Relaxed surfaces of TiO2 (I4/m)

Miller indices refer to the conventional cell with roughly a = 10.2 Å, c = 3.0 Å. A slab's termination, or an adsorbate's site, needn't be the most stable one. Unless it was free, the lattice is the bulk crystal's, which may come from another functional.

A (110) slab with H2O added as an adsorbate (2 H, 33 O and 16 Ti atoms), relaxed in r2SCAN+U with the first 14 atoms held:
51
Lattice="5.9445 0 0 1.4861 7.2133 0 0 0 28.3619" pbc="T T F"
O 2.968 4.514 6.097
O 5.94 4.512 6.097
Ti 1.482 4.013 7.052
Ti 4.454 4.013 7.053
O 2.968 2.746 7.781
O 5.94 2.747 7.781
O 1.481 0.426 8.371
O 4.453 0.425 8.371
O 1.481 5.175 8.471
O 4.454 5.175 8.471
Ti 2.965 1.425 9.058
Ti 5.938 1.425 9.057
Ti 2.965 5.994 9.605
Ti 5.937 5.994 9.605
O 1.481 2.215 10.168
O 4.453 2.215 10.168
O 1.48 6.906 10.33
O 4.453 6.906 10.33
O 2.968 4.543 10.811
O 5.94 4.542 10.81
Ti 1.477 3.441 11.602
Ti 4.451 3.441 11.604
O 2.966 2.691 12.55
O 5.94 2.689 12.551
O 1.477 4.626 13.29
O 4.456 4.62 13.289
Ti 2.966 3.879 14.24
Ti 5.943 3.888 14.241
O 1.485 2.835 15.092
O 4.446 2.841 15.106
O 2.977 0.52 15.595
O 5.925 0.525 15.579
O 2.971 5.218 15.578
O 5.933 5.208 15.6
Ti 1.457 1.416 16.369
Ti 4.466 1.424 16.36
Ti 1.485 5.946 16.695
Ti 4.443 5.976 16.693
O 2.96 2.157 17.501
O 5.947 2.238 17.486
O 2.958 6.929 17.471
O 5.944 6.898 17.527
O 1.539 4.597 17.915
O 4.404 4.615 17.954
Ti 2.976 3.437 18.794
Ti 5.931 3.539 18.908
H 5.884 6.185 19.319
O 4.448 2.953 19.797
O 1.495 3.067 19.84
O 5.875 5.477 19.997
H 6.623 5.646 20.578

A (110) slab with NH3 added as an adsorbate (3 H, 1 N, 32 O and 16 Ti atoms), relaxed in r2SCAN+U with the first 14 atoms held:
52
Lattice="5.9445 0 0 1.4861 7.2133 0 0 0 28.3619" pbc="T T F"
O 2.968 4.514 6.097
O 5.94 4.512 6.097
Ti 1.482 4.013 7.052
Ti 4.454 4.013 7.053
O 2.968 2.746 7.781
O 5.94 2.747 7.781
O 1.481 0.426 8.371
O 4.453 0.425 8.371
O 1.481 5.175 8.471
O 4.454 5.175 8.471
Ti 2.965 1.425 9.058
Ti 5.938 1.425 9.057
Ti 2.965 5.994 9.605
Ti 5.937 5.994 9.605
O 1.481 2.217 10.166
O 4.453 2.217 10.166
O 1.48 6.907 10.33
O 4.452 6.907 10.33
O 2.967 4.545 10.814
O 5.939 4.546 10.815
Ti 1.481 3.44 11.603
Ti 4.452 3.439 11.602
O 2.967 2.68 12.543
O 5.938 2.682 12.541
O 1.484 4.603 13.305
O 4.45 4.606 13.305
Ti 5.937 3.849 14.246
Ti 2.968 3.855 14.246
O 1.474 2.786 15.081
O 4.458 2.785 15.076
O 2.961 0.456 15.566
O 5.944 0.457 15.587
O 2.964 5.14 15.639
O 5.941 5.153 15.618
Ti 1.5 1.369 16.335
Ti 4.428 1.364 16.343
Ti 1.475 5.928 16.724
Ti 4.458 5.903 16.729
O 5.939 2.118 17.468
O 2.968 2.195 17.454
O 2.975 6.87 17.515
O 5.93 6.891 17.487
O 1.427 4.579 17.995
O 4.506 4.567 17.987
Ti 5.943 3.363 18.782
Ti 2.966 3.469 18.929
H 2.979 6.15 19.515
O 1.465 2.901 19.818
O 4.474 2.916 19.821
N 2.97 5.363 20.164
H 3.783 5.439 20.763
H 2.149 5.452 20.751

A (110) slab (32 O and 16 Ti atoms), relaxed in r2SCAN+U with the first 14 atoms held:
48
Lattice="5.9445 0 0 1.4861 7.2133 0 0 0 28.3619" pbc="T T F"
O 2.968 4.514 6.097
O 5.94 4.512 6.097
Ti 1.482 4.013 7.052
Ti 4.454 4.013 7.053
O 2.968 2.746 7.781
O 5.94 2.747 7.781
O 1.481 0.426 8.371
O 4.453 0.425 8.371
O 1.481 5.175 8.471
O 4.454 5.175 8.471
Ti 2.965 1.425 9.058
Ti 5.938 1.425 9.057
Ti 2.965 5.994 9.605
Ti 5.937 5.994 9.605
O 1.481 2.222 10.16
O 4.453 2.222 10.16
O 1.48 6.908 10.33
O 4.453 6.908 10.33
O 2.967 4.552 10.825
O 5.939 4.552 10.825
Ti 1.48 3.436 11.603
Ti 4.452 3.436 11.602
O 2.967 2.66 12.522
O 5.939 2.66 12.522
O 1.481 4.563 13.339
O 4.453 4.563 13.339
Ti 2.968 3.787 14.258
Ti 5.94 3.786 14.259
O 1.48 2.67 15.037
O 4.453 2.671 15.037
O 2.967 0.314 15.53
O 5.939 0.313 15.531
O 2.966 5 15.701
O 5.939 5.001 15.701
Ti 1.481 1.227 16.254
Ti 4.453 1.227 16.255
Ti 1.481 5.796 16.805
Ti 4.453 5.796 16.805
O 2.967 2.044 17.39
O 5.939 2.044 17.392
O 2.967 6.796 17.491
O 5.939 6.796 17.49
O 1.48 4.474 18.082
O 4.453 4.473 18.078
Ti 2.966 3.206 18.808
Ti 5.939 3.207 18.808
O 1.481 2.705 19.763
O 4.453 2.709 19.764
